Relaxed structures from a DFT study of PhSH adsorbed on bare θ-TaN(0001), ending in Ta

They can include metastable forms and reference structures, such as a clean host or a free molecule. Learned potentials proposed many of the starting structures, and made any amorphous part.

A slab (C6H6N36STa48), relaxed in r2SCAN+rVV10 with the first 36 atoms held:
97
Lattice="10.1499 0 0 -5.0749 8.79 0 0 0 30" pbc="T T F"
Ta 0 0 5
Ta 5.075 0 5
Ta 2.537 1.465 5
Ta 7.612 1.465 5
Ta 0 2.93 5
Ta 5.075 2.93 5
Ta -2.537 4.395 5
Ta 2.537 4.395 5
Ta 0 5.86 5
Ta 5.075 5.86 5
Ta -2.537 7.325 5
Ta 2.537 7.325 5
N 3.383 0 6.44
N 8.458 0 6.44
N 0.846 1.465 6.44
N 5.921 1.465 6.44
N -1.692 2.93 6.44
N 3.383 2.93 6.44
N 0.846 4.395 6.44
N 5.921 4.395 6.44
N -1.692 5.86 6.44
N 3.383 5.86 6.44
N -4.229 7.325 6.44
N 0.846 7.325 6.44
Ta 0 0 7.88
Ta 5.075 0 7.88
Ta 2.537 1.465 7.88
Ta 7.612 1.465 7.88
Ta 0 2.93 7.88
Ta 5.075 2.93 7.88
Ta -2.537 4.395 7.88
Ta 2.537 4.395 7.88
Ta 0 5.86 7.88
Ta 5.075 5.86 7.88
Ta -2.537 7.325 7.88
Ta 2.537 7.325 7.88
N 3.382 -0.001 9.323
N 8.456 -0.001 9.325
N 0.846 1.461 9.318
N 5.923 1.466 9.325
N 3.385 2.929 9.324
N 8.453 2.929 9.324
N 0.846 4.397 9.318
N 5.923 4.392 9.325
N -1.693 5.859 9.325
N 3.382 5.859 9.323
N 0.844 7.324 9.323
N 5.919 7.324 9.323
Ta -0.002 2.929 10.741
Ta 5.073 0.004 10.768
Ta 2.54 1.462 10.762
Ta 7.614 1.465 10.778
Ta 5.079 2.929 10.776
Ta -2.536 4.394 10.778
Ta 2.54 4.395 10.761
Ta -0.002 5.864 10.766
Ta 5.073 5.854 10.768
Ta -2.543 7.327 10.77
Ta 2.532 7.321 10.769
Ta 5.072 8.784 10.766
N 0.847 1.447 12.164
N 5.914 1.471 12.2
N 3.402 2.928 12.191
N 8.454 2.929 12.203
N 0.849 4.41 12.164
N 5.914 4.387 12.2
N -1.687 5.873 12.191
N 3.385 5.864 12.192
N 0.836 7.331 12.191
N 5.912 7.317 12.191
N -1.69 8.784 12.194
N 3.389 8.774 12.19
Ta 0.047 2.931 13.566
Ta 5.087 5.883 13.647
Ta 0.01 8.764 13.647
Ta 2.531 1.449 13.674
Ta 7.578 1.432 13.678
Ta 5.051 2.927 13.67
Ta 2.532 4.41 13.673
Ta 7.578 4.427 13.68
Ta -0.015 5.889 13.658
Ta -2.514 7.282 13.656
Ta 2.563 7.367 13.655
Ta 5.058 8.762 13.658
C 0.792 1.673 15.457
C 2.974 2.932 15.533
S 8.408 2.931 15.522
C 0.793 4.191 15.456
C 0.022 2.932 15.736
H 0.258 0.756 15.809
C 2.251 1.635 15.798
C 2.251 4.229 15.797
H 0.258 5.109 15.806
H 3.989 2.932 15.974
H 2.575 1.024 16.632
H 2.576 4.842 16.628
H 7.835 2.914 16.782

A slab (C6H6N36STa48), relaxed in r2SCAN+rVV10 with the first 36 atoms held:
97
Lattice="10.1499 0 0 -5.0749 8.79 0 0 0 30" pbc="T T F"
Ta 0 0 5
Ta 5.075 0 5
Ta 2.537 1.465 5
Ta 7.612 1.465 5
Ta 0 2.93 5
Ta 5.075 2.93 5
Ta -2.537 4.395 5
Ta 2.537 4.395 5
Ta 0 5.86 5
Ta 5.075 5.86 5
Ta -2.537 7.325 5
Ta 2.537 7.325 5
N 3.383 0 6.44
N 8.458 0 6.44
N 0.846 1.465 6.44
N 5.921 1.465 6.44
N -1.692 2.93 6.44
N 3.383 2.93 6.44
N 0.846 4.395 6.44
N 5.921 4.395 6.44
N -1.692 5.86 6.44
N 3.383 5.86 6.44
N -4.229 7.325 6.44
N 0.846 7.325 6.44
Ta 0 0 7.88
Ta 5.075 0 7.88
Ta 2.537 1.465 7.88
Ta 7.612 1.465 7.88
Ta 0 2.93 7.88
Ta 5.075 2.93 7.88
Ta -2.537 4.395 7.88
Ta 2.537 4.395 7.88
Ta 0 5.86 7.88
Ta 5.075 5.86 7.88
Ta -2.537 7.325 7.88
Ta 2.537 7.325 7.88
N 8.457 0.001 9.323
N 0.842 1.466 9.324
N 5.92 1.463 9.324
N -1.691 2.928 9.325
N 3.384 2.929 9.323
N 0.845 4.394 9.327
N 5.921 4.394 9.322
N -1.691 5.859 9.322
N 3.384 5.859 9.322
N -4.231 7.326 9.324
N 0.844 7.322 9.324
N -1.694 8.789 9.323
Ta 10.146 0.003 10.772
Ta 2.533 1.463 10.765
Ta 7.609 1.463 10.77
Ta 0 2.932 10.774
Ta 5.076 2.927 10.768
Ta -2.537 4.393 10.755
Ta 2.543 4.392 10.768
Ta 0 5.858 10.771
Ta 5.074 5.861 10.763
Ta -2.54 7.328 10.762
Ta 2.539 7.324 10.764
Ta -0.004 8.784 10.767
N 3.381 0.009 12.186
N 0.837 1.46 12.197
N 5.907 1.457 12.191
N 3.388 2.922 12.189
N 8.461 2.914 12.202
N 0.857 4.4 12.197
N 5.917 4.391 12.18
N -1.688 5.867 12.181
N 3.383 5.86 12.186
N -4.239 7.344 12.191
N 0.848 7.322 12.196
N 3.384 8.786 12.192
Ta 5.083 0.032 13.65
Ta 2.548 1.489 13.642
Ta -2.534 4.392 13.622
Ta 2.536 4.403 13.638
Ta 2.518 7.333 13.637
Ta 7.592 1.414 13.663
Ta 0.028 2.908 13.672
Ta 5.051 2.909 13.662
Ta 0.01 5.884 13.668
Ta 5.059 5.853 13.667
Ta -2.518 7.334 13.665
Ta -5.066 8.775 13.664
H 0.872 4.423 14.752
S 8.453 2.881 15.495
C 6.108 4.484 15.525
C -1.869 5.738 15.526
C 6.108 6.998 15.549
C 7.564 4.469 15.769
C 5.353 5.73 15.808
C -2.564 7.023 15.804
H 5.587 3.557 15.862
H -0.812 5.749 15.877
H 5.597 7.882 15.976
H 4.599 5.72 16.584
H -2.183 7.658 16.593

A slab (C6H6N36STa48), relaxed in r2SCAN+rVV10 with the first 36 atoms held:
97
Lattice="10.1499 0 0 -5.0749 8.79 0 0 0 30" pbc="T T F"
Ta 0 0 5
Ta 5.075 0 5
Ta 2.537 1.465 5
Ta 7.612 1.465 5
Ta 0 2.93 5
Ta 5.075 2.93 5
Ta -2.537 4.395 5
Ta 2.537 4.395 5
Ta 0 5.86 5
Ta 5.075 5.86 5
Ta -2.537 7.325 5
Ta 2.537 7.325 5
N 3.383 0 6.44
N 8.458 0 6.44
N 0.846 1.465 6.44
N 5.921 1.465 6.44
N -1.692 2.93 6.44
N 3.383 2.93 6.44
N 0.846 4.395 6.44
N 5.921 4.395 6.44
N -1.692 5.86 6.44
N 3.383 5.86 6.44
N -4.229 7.325 6.44
N 0.846 7.325 6.44
Ta 0 0 7.88
Ta 5.075 0 7.88
Ta 2.537 1.465 7.88
Ta 7.612 1.465 7.88
Ta 0 2.93 7.88
Ta 5.075 2.93 7.88
Ta -2.537 4.395 7.88
Ta 2.537 4.395 7.88
Ta 0 5.86 7.88
Ta 5.075 5.86 7.88
Ta -2.537 7.325 7.88
Ta 2.537 7.325 7.88
N 8.457 -0.001 9.322
N 0.845 1.466 9.322
N 5.919 1.463 9.323
N 3.384 2.93 9.322
N 8.458 2.928 9.321
N 0.846 4.395 9.324
N 5.92 4.394 9.321
N -1.691 5.86 9.323
N 3.384 5.86 9.323
N -4.229 7.325 9.324
N 0.843 7.323 9.323
N -1.692 8.787 9.323
Ta -0.001 0.004 10.768
Ta 2.539 1.463 10.764
Ta 7.61 1.461 10.763
Ta -0.001 2.931 10.768
Ta 5.073 2.927 10.763
Ta -2.538 4.394 10.754
Ta 2.543 4.396 10.769
Ta 0 5.857 10.771
Ta 5.076 5.86 10.77
Ta -2.54 7.324 10.771
Ta 2.535 7.327 10.768
Ta -0.003 8.784 10.772
N 3.385 0.001 12.191
N 5.909 1.448 12.19
N 0.848 1.467 12.19
N 3.374 2.926 12.188
N 8.462 2.922 12.18
N 0.855 4.384 12.189
N 5.917 4.395 12.18
N -1.683 5.875 12.202
N 3.386 5.864 12.195
N 0.843 7.328 12.192
N 5.91 7.329 12.189
N 3.387 8.783 12.188
Ta 2.503 1.466 13.635
Ta -2.525 4.4 13.617
Ta 2.501 4.377 13.65
Ta 2.547 7.299 13.645
Ta 5.078 0.032 13.662
Ta 7.629 1.441 13.666
Ta 0.024 2.91 13.662
Ta 5.045 2.944 13.664
Ta 0.041 5.867 13.661
Ta 5.075 5.878 13.667
Ta -2.551 7.369 13.669
Ta 5.077 8.74 13.651
H 1.723 5.861 14.737
C 6.108 1.799 15.546
C 8.29 3.048 15.511
C 6.123 4.311 15.529
S -1.674 5.889 15.484
C 7.59 1.767 15.799
C 5.359 3.071 15.803
C 7.576 4.317 15.768
H -0.797 3.054 15.853
H 5.607 5.243 15.863
H 5.594 0.92 15.978
H 7.96 1.137 16.597
H 4.598 3.082 16.572

A slab (C6H6N36STa48), relaxed in rev-vdW-DF2 with the first 36 atoms held:
97
Lattice="10.1844 0 0 -5.0922 8.8199 0 0 0 30.102" pbc="T T F"
Ta 0 0 5.017
Ta 5.092 0 5.017
Ta 2.546 1.47 5.017
Ta 7.638 1.47 5.017
Ta 0 2.94 5.017
Ta 5.092 2.94 5.017
Ta -2.546 4.41 5.017
Ta 2.546 4.41 5.017
Ta 0 5.88 5.017
Ta 5.092 5.88 5.017
Ta -2.546 7.35 5.017
Ta 2.546 7.35 5.017
N 3.394 0 6.462
N 8.487 0 6.462
N 0.849 1.47 6.462
N 5.941 1.47 6.462
N -1.698 2.94 6.462
N 3.395 2.94 6.462
N 0.849 4.41 6.462
N 5.941 4.41 6.462
N -1.698 5.88 6.462
N 3.394 5.88 6.462
N -4.243 7.35 6.462
N 0.849 7.35 6.462
Ta 0 0 7.907
Ta 5.092 0 7.907
Ta 2.546 1.47 7.907
Ta 7.638 1.47 7.907
Ta 0 2.94 7.907
Ta 5.092 2.94 7.907
Ta -2.546 4.41 7.907
Ta 2.546 4.41 7.907
Ta 0 5.88 7.907
Ta 5.092 5.88 7.907
Ta -2.546 7.35 7.907
Ta 2.546 7.35 7.907
N 0.849 1.466 9.349
N 0.85 4.412 9.349
N 3.394 0 9.354
N 8.485 0 9.356
N 5.943 1.471 9.356
N 3.396 2.939 9.355
N 8.482 2.94 9.354
N 5.943 4.408 9.356
N -1.699 5.879 9.356
N 3.394 5.879 9.354
N 0.847 7.349 9.355
N 5.939 7.35 9.355
Ta 5.091 0.004 10.805
Ta 2.549 1.468 10.799
Ta 7.639 1.469 10.811
Ta -0.002 2.94 10.777
Ta 5.095 2.94 10.811
Ta -2.545 4.41 10.812
Ta 2.549 4.41 10.798
Ta -0.002 5.883 10.804
Ta 5.091 5.876 10.804
Ta 2.541 7.347 10.807
Ta -2.552 7.352 10.808
Ta 5.09 8.816 10.803
N 0.855 1.453 12.207
N 5.934 1.476 12.237
N 3.409 2.938 12.229
N 8.482 2.94 12.232
N 0.857 4.425 12.208
N 5.933 4.402 12.238
N -1.693 5.892 12.233
N 3.398 5.884 12.232
N 5.932 7.345 12.23
N 0.838 7.353 12.231
N -1.695 8.815 12.234
N 3.4 8.807 12.232
Ta 0.031 2.941 13.608
Ta 7.605 1.444 13.719
Ta 2.543 1.454 13.724
Ta 5.068 2.937 13.704
Ta 2.546 4.426 13.723
Ta 7.604 4.436 13.722
Ta -0.012 5.904 13.702
Ta 5.098 5.903 13.688
Ta -2.52 7.316 13.701
Ta 2.576 7.382 13.7
Ta 0.004 8.794 13.688
Ta 5.078 8.797 13.701
C 0.753 1.682 15.524
C 0.753 4.199 15.527
C 2.931 2.941 15.648
S 8.393 2.939 15.588
C -0.016 2.941 15.789
H 0.21 0.755 15.864
C 2.21 1.645 15.863
C 2.209 4.237 15.863
H 0.21 5.126 15.865
H 3.948 2.941 16.094
H 2.547 0.988 16.666
H 2.549 4.899 16.661
H 7.832 2.942 16.88

A slab (C6H6N36STa48), relaxed in vdW-DF2 with the first 36 atoms held:
97
Lattice="10.427 0 0 -5.2135 9.03 0 0 0 30.819" pbc="T T F"
Ta 0 0 5.137
Ta 5.214 0 5.137
Ta 2.606 1.505 5.137
Ta 7.82 1.505 5.137
Ta 0 3.01 5.137
Ta 5.214 3.01 5.137
Ta -2.606 4.515 5.137
Ta 2.606 4.515 5.137
Ta 0 6.02 5.137
Ta 5.213 6.02 5.137
Ta -2.606 7.525 5.137
Ta 2.606 7.525 5.137
N 3.475 0 6.616
N 8.689 0 6.616
N 0.869 1.505 6.616
N 6.083 1.505 6.616
N -1.738 3.01 6.616
N 3.475 3.01 6.616
N 0.869 4.515 6.616
N 6.083 4.515 6.616
N -1.738 6.02 6.616
N 3.475 6.02 6.616
N -4.345 7.525 6.616
N 0.869 7.525 6.616
Ta 0 0 8.095
Ta 5.214 0 8.095
Ta 2.606 1.505 8.095
Ta 7.82 1.505 8.095
Ta 0 3.01 8.095
Ta 5.214 3.01 8.095
Ta -2.606 4.515 8.095
Ta 2.606 4.515 8.095
Ta 0 6.02 8.095
Ta 5.213 6.02 8.095
Ta -2.606 7.525 8.095
Ta 2.606 7.525 8.095
N 3.474 0.003 9.576
N 8.688 0.001 9.575
N 0.871 1.504 9.574
N 6.084 1.505 9.575
N 3.474 3.01 9.581
N 8.687 3.009 9.575
N 0.871 4.515 9.574
N 6.084 4.514 9.574
N -1.739 6.018 9.575
N 3.473 6.016 9.577
N -4.346 7.526 9.574
N 0.867 7.522 9.574
Ta 0.001 3.01 11.046
Ta -0.001 0.003 11.061
Ta 5.213 0.001 11.058
Ta 2.61 1.507 11.075
Ta 7.822 1.504 11.065
Ta 5.215 3.01 11.065
Ta -2.605 4.516 11.065
Ta 2.61 4.512 11.074
Ta -0.001 6.017 11.062
Ta 5.213 6.019 11.057
Ta -2.613 7.529 11.059
Ta 2.6 7.521 11.059
N 0.88 1.501 12.515
N 6.08 1.503 12.506
N -1.732 3.009 12.507
N 3.482 3.009 12.526
N 0.879 4.517 12.515
N 6.081 4.516 12.507
N -1.739 6.032 12.51
N 3.478 6.02 12.512
N 0.853 7.52 12.504
N 6.067 7.528 12.503
N -1.737 9.029 12.514
N 3.476 9.017 12.51
Ta 7.787 1.47 14.047
Ta 0.006 3.01 13.967
Ta 5.22 3.007 14.01
Ta 7.784 4.548 14.049
Ta 5.203 6.032 14.008
Ta -0.025 6.052 14.022
Ta -2.586 7.506 14.008
Ta 2.63 7.543 14.007
Ta -0.011 9.016 14.01
Ta 5.19 8.998 14.019
Ta 2.635 1.476 14.113
Ta 2.637 4.544 14.109
S 8.503 3.009 15.988
C 0.627 1.753 16.072
C 0.621 4.277 16.066
C -0.122 3.013 16.23
H 0.093 0.841 16.373
C 2.081 1.761 16.384
C 2.073 4.276 16.383
H 0.082 5.189 16.365
C 2.736 3.021 16.543
H 2.494 0.903 16.9
H 3.742 3.025 16.947
H 2.484 5.14 16.89
H 7.996 3.01 17.298

A slab (C6H6N36STa48), relaxed in rev-vdW-DF2 with the first 36 atoms held:
97
Lattice="10.1844 0 0 -5.0922 8.8199 0 0 0 30.102" pbc="T T F"
Ta 0 0 5.017
Ta 5.092 0 5.017
Ta 2.546 1.47 5.017
Ta 7.638 1.47 5.017
Ta 0 2.94 5.017
Ta 5.092 2.94 5.017
Ta -2.546 4.41 5.017
Ta 2.546 4.41 5.017
Ta 0 5.88 5.017
Ta 5.092 5.88 5.017
Ta -2.546 7.35 5.017
Ta 2.546 7.35 5.017
N 3.394 0 6.462
N 8.487 0 6.462
N 0.849 1.47 6.462
N 5.941 1.47 6.462
N -1.698 2.94 6.462
N 3.395 2.94 6.462
N 0.849 4.41 6.462
N 5.941 4.41 6.462
N -1.698 5.88 6.462
N 3.394 5.88 6.462
N -4.243 7.35 6.462
N 0.849 7.35 6.462
Ta 0 0 7.907
Ta 5.092 0 7.907
Ta 2.546 1.47 7.907
Ta 7.638 1.47 7.907
Ta 0 2.94 7.907
Ta 5.092 2.94 7.907
Ta -2.546 4.41 7.907
Ta 2.546 4.41 7.907
Ta 0 5.88 7.907
Ta 5.092 5.88 7.907
Ta -2.546 7.35 7.907
Ta 2.546 7.35 7.907
N 8.485 0 9.354
N 0.848 1.471 9.354
N 5.94 1.469 9.355
N 3.395 2.941 9.354
N 8.487 2.939 9.353
N 0.849 4.41 9.357
N 5.941 4.409 9.353
N -1.696 5.88 9.355
N 3.396 5.881 9.356
N 0.847 7.349 9.355
N -4.243 7.35 9.356
N -1.698 8.818 9.355
Ta -0.001 0.006 10.804
Ta 2.548 1.469 10.8
Ta 7.636 1.467 10.8
Ta -0.001 2.942 10.806
Ta 5.091 2.937 10.8
Ta -2.546 4.41 10.791
Ta 2.552 4.413 10.806
Ta 0.001 5.878 10.807
Ta 5.094 5.88 10.806
Ta -2.548 7.35 10.806
Ta 2.544 7.352 10.804
Ta -0.002 8.816 10.808
N 3.397 0.003 12.23
N 0.85 1.474 12.23
N 5.932 1.46 12.231
N 3.386 2.938 12.23
N 8.487 2.933 12.224
N 0.858 4.4 12.231
N 5.939 4.409 12.223
N -1.687 5.896 12.24
N 3.401 5.885 12.235
N 0.847 7.356 12.231
N 5.93 7.355 12.228
N 3.398 8.814 12.229
Ta 5.096 0.031 13.704
Ta 7.654 1.442 13.713
Ta 2.511 1.473 13.678
Ta 0.023 2.922 13.707
Ta 5.061 2.954 13.71
Ta -2.53 4.42 13.659
Ta 2.513 4.393 13.693
Ta 0.045 5.89 13.702
Ta 5.092 5.897 13.709
Ta 2.559 7.331 13.686
Ta -2.56 7.398 13.708
Ta 5.094 8.771 13.691
H 1.728 5.881 14.79
S -1.671 5.926 15.534
C 8.324 3.079 15.583
C 6.153 4.344 15.592
C 6.143 1.834 15.653
C 7.607 4.348 15.823
C 7.623 1.799 15.863
H -0.786 3.087 15.916
C 5.389 3.103 15.866
H 5.633 5.286 15.918
H 5.626 0.949 16.084
H 8.026 1.133 16.626
H 4.59 3.126 16.608

A slab (C6H6N36STa48), relaxed in vdW-DF2 with the first 36 atoms held:
97
Lattice="10.427 0 0 -5.2135 9.03 0 0 0 30.819" pbc="T T F"
Ta 0 0 5.137
Ta 5.214 0 5.137
Ta 2.606 1.505 5.137
Ta 7.82 1.505 5.137
Ta 0 3.01 5.137
Ta 5.214 3.01 5.137
Ta -2.606 4.515 5.137
Ta 2.606 4.515 5.137
Ta 0 6.02 5.137
Ta 5.213 6.02 5.137
Ta -2.606 7.525 5.137
Ta 2.606 7.525 5.137
N 3.475 0 6.616
N 8.689 0 6.616
N 0.869 1.505 6.616
N 6.083 1.505 6.616
N -1.738 3.01 6.616
N 3.475 3.01 6.616
N 0.869 4.515 6.616
N 6.083 4.515 6.616
N -1.738 6.02 6.616
N 3.475 6.02 6.616
N -4.345 7.525 6.616
N 0.869 7.525 6.616
Ta 0 0 8.095
Ta 5.214 0 8.095
Ta 2.606 1.505 8.095
Ta 7.82 1.505 8.095
Ta 0 3.01 8.095
Ta 5.214 3.01 8.095
Ta -2.606 4.515 8.095
Ta 2.606 4.515 8.095
Ta 0 6.02 8.095
Ta 5.213 6.02 8.095
Ta -2.606 7.525 8.095
Ta 2.606 7.525 8.095
N 8.686 0.002 9.576
N 0.867 1.507 9.573
N 6.082 1.506 9.581
N 3.479 3.01 9.576
N 8.687 3.009 9.578
N 0.869 4.515 9.576
N 6.083 4.512 9.578
N -1.738 6.019 9.577
N 3.478 6.02 9.575
N -4.344 7.524 9.575
N 0.868 7.523 9.574
N -1.739 9.028 9.574
Ta -0.001 0.008 11.057
Ta 2.607 1.504 11.054
Ta 7.815 1.504 11.074
Ta -0.005 3.014 11.063
Ta 5.215 3.005 11.073
Ta 2.615 4.518 11.059
Ta 7.819 4.512 11.058
Ta 0 6.016 11.061
Ta 5.219 6.017 11.063
Ta -2.61 7.523 11.062
Ta 2.606 7.526 11.057
Ta -0.001 9.028 11.063
N 3.469 0.001 12.5
N 0.869 1.517 12.502
N 6.078 1.498 12.527
N 3.472 3.006 12.513
N 8.68 3.002 12.526
N 0.882 4.508 12.508
N 6.081 4.505 12.527
N -1.731 6.028 12.53
N 3.486 6.028 12.51
N 0.871 7.522 12.503
N 6.071 7.533 12.505
N 3.474 9.026 12.512
Ta 5.204 0.003 14.006
Ta 2.589 1.51 14.002
Ta 0.048 2.982 14.023
Ta -2.592 4.53 14.004
Ta 2.593 4.488 14.009
Ta 0.046 6.023 14.024
Ta 5.193 6.055 14.023
Ta 2.618 7.531 14.006
Ta -2.631 7.582 14.035
Ta 5.207 8.996 14.005
Ta 7.837 1.455 14.099
Ta 5.163 3.013 14.095
H 1.774 6.018 15.06
S -1.683 6.127 15.925
C -1.882 3.263 16.103
C 6.37 4.526 16.095
C -2.607 4.519 16.229
C 7.821 2 16.369
H -0.823 3.28 16.397
C 5.632 3.272 16.368
H 5.861 5.455 16.387
C 6.388 2.054 16.471
H 5.879 1.179 16.86
H 8.34 1.217 16.907
H 4.69 3.335 16.896
